Relaxed structures from a DFT study of AlH2(acac) adsorbed on Al/Ni-terminated NiAl(110)

They can include metastable forms and reference structures, such as a clean host or a free molecule. Learned potentials proposed many of the starting structures, and made any amorphous part.

A slab (Al33C5H9Ni32O2), relaxed in rev-vdW-DF2 with the first 32 atoms held:
81
Lattice="9.9787 0 0 -3.3262 9.408 0 0 0 25" pbc="T T F"
Ni 0 0 6
Al 2.495 0 6
Ni 4.989 0 6
Al 7.484 0 6
Al -0.832 2.352 6
Ni 1.663 2.352 6
Al 4.158 2.352 6
Ni 6.652 2.352 6
Ni -1.663 4.704 6
Al 0.832 4.704 6
Ni 3.326 4.704 6
Al 5.821 4.704 6
Al -2.495 7.056 6
Ni 0 7.056 6
Al 2.495 7.056 6
Ni 4.989 7.056 6
Al 0.832 1.176 8.037
Ni 3.326 1.176 8.037
Al 5.821 1.176 8.037
Ni 8.316 1.176 8.037
Ni 0 3.528 8.037
Al 2.495 3.528 8.037
Ni 4.989 3.528 8.037
Al 7.484 3.528 8.037
Al -0.832 5.88 8.037
Ni 1.663 5.88 8.037
Al 4.158 5.88 8.037
Ni 6.653 5.88 8.037
Ni -1.663 8.232 8.037
Al 0.832 8.232 8.037
Ni 3.326 8.232 8.037
Al 5.821 8.232 8.037
Al 7.48 0 10.038
Al -0.832 2.352 10.049
Ni 6.652 2.36 10.028
Al 0.832 4.704 10.038
Ni 3.334 4.709 10.028
Al 5.824 4.708 10.043
Ni 8.312 4.704 10.03
Ni 4.991 7.053 10.03
Ni 4.965 0.019 10.06
Ni 1.687 2.338 10.058
Al 4.153 2.347 10.077
Al -2.485 7.07 10.101
Ni -0.021 7.063 10.062
Al 2.494 7.058 10.051
Ni -3.318 9.389 10.054
Al -0.84 9.399 10.109
Ni 8.295 1.166 11.973
Ni 0.001 3.548 11.973
Ni 5.016 3.564 11.965
Ni 6.629 5.846 11.975
Ni 1.663 5.861 11.977
Ni 3.346 8.238 11.976
Al 0.76 1.222 12.077
Al 5.849 1.178 12.129
Al 2.487 3.557 12.125
Al -0.828 5.849 12.144
Al 0.901 8.187 12.088
Al 5.796 8.225 12.143
Ni 3.336 1.196 12.157
Al 7.492 3.521 12.175
Al 4.151 5.885 12.176
Ni -1.667 8.214 12.242
H 3.543 1.586 13.625
H -1.831 7.955 13.777
Al 2.498 0.038 14.074
O 1.451 1.003 15.227
O 0.373 8.941 15.357
H 1.038 3.591 15.777
H 6.176 0.207 16.119
C 2.005 1.742 16.139
C 4.069 0.384 16.266
C 3.298 1.499 16.631
C 1.18 2.89 16.619
C 5.397 0.107 16.894
H 0.177 2.533 16.897
H 2.105 8.471 17.238
H 3.695 2.172 17.389
H 1.64 3.42 17.46
H 5.62 0.786 17.725

A slab (Al33C5H9Ni32O2), relaxed in rev-vdW-DF2 with the first 32 atoms held:
81
Lattice="9.9787 0 0 -3.3262 9.408 0 0 0 25" pbc="T T F"
Ni 0 0 6
Al 2.495 0 6
Ni 4.989 0 6
Al 7.484 0 6
Al -0.832 2.352 6
Ni 1.663 2.352 6
Al 4.158 2.352 6
Ni 6.652 2.352 6
Ni -1.663 4.704 6
Al 0.832 4.704 6
Ni 3.326 4.704 6
Al 5.821 4.704 6
Al -2.495 7.056 6
Ni 0 7.056 6
Al 2.495 7.056 6
Ni 4.989 7.056 6
Al 0.832 1.176 8.037
Ni 3.326 1.176 8.037
Al 5.821 1.176 8.037
Ni 8.316 1.176 8.037
Ni 0 3.528 8.037
Al 2.495 3.528 8.037
Ni 4.989 3.528 8.037
Al 7.484 3.528 8.037
Al -0.832 5.88 8.037
Ni 1.663 5.88 8.037
Al 4.158 5.88 8.037
Ni 6.653 5.88 8.037
Ni -1.663 8.232 8.037
Al 0.832 8.232 8.037
Ni 3.326 8.232 8.037
Al 5.821 8.232 8.037
Ni 4.997 0.002 10.028
Al 7.487 0.004 10.043
Ni 9.975 0 10.03
Ni 6.653 2.349 10.03
Al 4.158 2.351 10.049
Al 5.821 4.705 10.038
Ni 4.992 7.065 10.028
Al -0.831 9.404 10.038
Al -0.822 2.366 10.101
Ni 1.642 2.353 10.053
Ni -1.649 4.686 10.064
Al 0.826 4.693 10.109
Ni 3.305 4.721 10.057
Ni 0.027 7.039 10.06
Al 2.492 7.05 10.077
Al -2.492 7.056 10.051
Ni 8.291 1.143 11.974
Ni 3.324 1.153 11.973
Ni 5.007 3.536 11.973
Ni 6.635 5.874 11.977
Ni -1.664 8.253 11.976
Ni 3.352 8.27 11.965
Al 0.833 1.151 12.143
Al 2.562 3.475 12.076
Al 7.453 3.521 12.144
Al -0.896 5.931 12.09
Al 4.188 5.883 12.125
Al 0.824 8.259 12.13
Al 5.812 1.181 12.175
Ni -0.018 3.52 12.242
Ni 1.68 5.895 12.157
Al 5.828 8.228 12.176
H 1.988 6.213 13.625
H -0.21 3.281 13.777
Al 0.871 4.717 14.075
O 2.137 4.028 15.205
O 0.02 5.678 15.377
H 4.727 4.476 15.719
C 2.671 4.784 16.116
H -0.132 8.233 16.169
C 0.718 6.295 16.283
C 4.032 4.373 16.571
C 2.027 5.924 16.628
H 4.025 3.305 16.837
C 0.036 7.455 16.933
H -0.958 7.146 17.289
H 4.396 4.972 17.413
H 2.546 6.511 17.384
H 0.618 7.876 17.759

A slab (Al33C5H9Ni32O2), relaxed in rev-vdW-DF2 with the first 32 atoms held:
81
Lattice="9.9787 0 0 -3.3262 9.408 0 0 0 25" pbc="T T F"
Ni 0 0 6
Al 2.495 0 6
Ni 4.989 0 6
Al 7.484 0 6
Al -0.832 2.352 6
Ni 1.663 2.352 6
Al 4.158 2.352 6
Ni 6.652 2.352 6
Ni -1.663 4.704 6
Al 0.832 4.704 6
Ni 3.326 4.704 6
Al 5.821 4.704 6
Al -2.495 7.056 6
Ni 0 7.056 6
Al 2.495 7.056 6
Ni 4.989 7.056 6
Al 0.832 1.176 8.037
Ni 3.326 1.176 8.037
Al 5.821 1.176 8.037
Ni 8.316 1.176 8.037
Ni 0 3.528 8.037
Al 2.495 3.528 8.037
Ni 4.989 3.528 8.037
Al 7.484 3.528 8.037
Al -0.832 5.88 8.037
Ni 1.663 5.88 8.037
Al 4.158 5.88 8.037
Ni 6.653 5.88 8.037
Ni -1.663 8.232 8.037
Al 0.832 8.232 8.037
Ni 3.326 8.232 8.037
Al 5.821 8.232 8.037
Al 2.495 0.001 10.038
Ni 4.997 0.005 10.029
Al 7.487 0.004 10.043
Ni 9.975 0 10.029
Ni 6.654 2.349 10.03
Al 5.816 4.703 10.038
Ni 4.988 7.064 10.028
Al 7.483 7.056 10.049
Al -0.822 2.366 10.1
Ni 1.641 2.361 10.065
Al 4.156 2.354 10.051
Ni -1.655 4.685 10.053
Al 0.823 4.696 10.109
Ni 3.301 4.723 10.061
Ni 0.023 7.043 10.057
Al 2.489 7.051 10.078
Ni 8.292 1.141 11.974
Ni 3.326 1.158 11.977
Ni 5.009 3.534 11.976
Ni 6.631 5.87 11.972
Ni -1.661 8.252 11.973
Ni 3.353 8.269 11.966
Al 0.836 1.144 12.143
Al 2.564 3.485 12.091
Al 7.459 3.522 12.143
Al -0.905 5.926 12.074
Al 4.185 5.882 12.131
Al 0.824 8.261 12.125
Al 5.814 1.181 12.176
Ni -0.002 3.507 12.238
Ni 1.671 5.901 12.16
Al 5.829 8.225 12.175
H 1.857 6.297 13.63
H -0.162 3.24 13.772
Al 0.822 4.745 14.074
O -0.275 5.702 15.186
O 1.993 4.275 15.396
H -0.752 8.286 15.699
C 0.234 6.458 16.11
H 4.428 4.981 16.253
C 2.314 5.134 16.316
C 1.513 6.239 16.648
C -0.628 7.594 16.552
H -1.633 7.222 16.796
C 3.62 4.878 16.997
H 3.651 3.837 17.351
H 1.872 6.921 17.416
H -0.206 8.138 17.404
H 3.802 5.565 17.831

A slab (Al33C5H9Ni32O2), relaxed in rev-vdW-DF2 with the first 32 atoms held:
81
Lattice="9.9787 0 0 -3.3262 9.408 0 0 0 25" pbc="T T F"
Ni 0 0 6
Al 2.495 0 6
Ni 4.989 0 6
Al 7.484 0 6
Al -0.832 2.352 6
Ni 1.663 2.352 6
Al 4.158 2.352 6
Ni 6.652 2.352 6
Ni -1.663 4.704 6
Al 0.832 4.704 6
Ni 3.326 4.704 6
Al 5.821 4.704 6
Al -2.495 7.056 6
Ni 0 7.056 6
Al 2.495 7.056 6
Ni 4.989 7.056 6
Al 0.832 1.176 8.037
Ni 3.326 1.176 8.037
Al 5.821 1.176 8.037
Ni 8.316 1.176 8.037
Ni 0 3.528 8.037
Al 2.495 3.528 8.037
Ni 4.989 3.528 8.037
Al 7.484 3.528 8.037
Al -0.832 5.88 8.037
Ni 1.663 5.88 8.037
Al 4.158 5.88 8.037
Ni 6.653 5.88 8.037
Ni -1.663 8.232 8.037
Al 0.832 8.232 8.037
Ni 3.326 8.232 8.037
Al 5.821 8.232 8.037
Al 7.485 -0.001 10.038
Al -0.832 2.352 10.049
Ni 6.652 2.355 10.03
Al 0.831 4.707 10.038
Ni 3.33 4.704 10.03
Al 5.818 4.7 10.044
Ni 8.308 4.701 10.028
Ni 4.988 7.047 10.028
Al 2.501 0.011 10.109
Ni 4.976 0.018 10.062
Ni 1.684 2.349 10.055
Al 4.148 2.337 10.101
Al -2.491 7.062 10.076
Ni -0.026 7.073 10.06
Al 2.493 7.056 10.051
Ni -3.305 9.39 10.058
Ni 8.298 1.168 11.974
Ni 0.003 3.55 11.973
Ni 5.014 3.561 11.975
Ni 6.627 5.842 11.965
Ni 1.664 5.859 11.975
Ni 3.345 8.239 11.976
Al 0.764 1.227 12.078
Al 5.851 1.183 12.144
Al 2.493 3.554 12.143
Al -0.823 5.852 12.128
Al 0.898 8.182 12.088
Al 5.792 8.229 12.125
Ni 3.341 1.186 12.242
Al 7.493 3.523 12.175
Al 4.151 5.885 12.176
Ni -1.678 8.215 12.155
H -1.967 7.881 13.623
H 3.527 1.428 13.779
Al -0.864 9.389 14.074
O 1.202 0.631 15.233
O 0.022 8.424 15.351
H 8.606 0.125 15.777
H 0.229 5.859 16.096
C -2.631 9.26 16.139
C -0.651 7.78 16.256
C 9.312 0.233 16.619
C -1.962 8.123 16.623
H 9.303 1.297 16.897
C 0.06 6.622 16.875
H 1.054 6.941 17.221
H -2.461 7.516 17.377
H 5.646 9.026 17.459
H -0.503 6.177 17.704

A slab (Al33C5H9Ni32O2), relaxed in rev-vdW-DF2 with the first 32 atoms held:
81
Lattice="9.9787 0 0 -3.3262 9.408 0 0 0 25" pbc="T T F"
Ni 0 0 6
Al 2.495 0 6
Ni 4.989 0 6
Al 7.484 0 6
Al -0.832 2.352 6
Ni 1.663 2.352 6
Al 4.158 2.352 6
Ni 6.652 2.352 6
Ni -1.663 4.704 6
Al 0.832 4.704 6
Ni 3.326 4.704 6
Al 5.821 4.704 6
Al -2.495 7.056 6
Ni 0 7.056 6
Al 2.495 7.056 6
Ni 4.989 7.056 6
Al 0.832 1.176 8.037
Ni 3.326 1.176 8.037
Al 5.821 1.176 8.037
Ni 8.316 1.176 8.037
Ni 0 3.528 8.037
Al 2.495 3.528 8.037
Ni 4.989 3.528 8.037
Al 7.484 3.528 8.037
Al -0.832 5.88 8.037
Ni 1.663 5.88 8.037
Al 4.158 5.88 8.037
Ni 6.653 5.88 8.037
Ni -1.663 8.232 8.037
Al 0.832 8.232 8.037
Ni 3.326 8.232 8.037
Al 5.821 8.232 8.037
Ni 4.997 0.002 10.028
Al 7.487 0.004 10.043
Ni 9.976 0.001 10.03
Ni 6.654 2.349 10.03
Al 4.159 2.351 10.049
Al 5.822 4.705 10.038
Ni 4.992 7.066 10.028
Al -0.831 9.404 10.038
Al -0.821 2.367 10.101
Ni 1.643 2.353 10.052
Ni -1.648 4.687 10.065
Al 0.826 4.692 10.109
Ni 3.306 4.721 10.057
Ni 0.027 7.038 10.06
Al 2.492 7.05 10.076
Al -2.492 7.056 10.051
Ni 8.291 1.143 11.975
Ni 3.324 1.152 11.972
Ni 5.007 3.536 11.973
Ni 6.636 5.874 11.977
Ni -1.664 8.253 11.976
Ni 3.352 8.27 11.965
Al 0.833 1.152 12.143
Al 2.562 3.473 12.074
Al 7.453 3.521 12.144
Al -0.895 5.932 12.092
Al 4.189 5.883 12.124
Al 0.824 8.258 12.13
Al 5.812 1.181 12.175
Ni -0.019 3.522 12.243
Ni 1.682 5.894 12.155
Al 5.828 8.228 12.176
H 2.01 6.202 13.621
H -0.216 3.29 13.78
Al 0.878 4.716 14.075
O 2.148 4.004 15.187
O 0.058 5.684 15.391
H 4.751 4.417 15.668
C 2.704 4.748 16.094
H -0.047 8.237 16.198
C 0.776 6.286 16.292
C 4.065 4.315 16.529
C 2.084 5.894 16.619
H 4.048 3.245 16.786
C 0.117 7.451 16.955
H -0.878 7.154 17.318
H 4.447 4.902 17.371
H 2.62 6.47 17.372
H 0.712 7.859 17.78
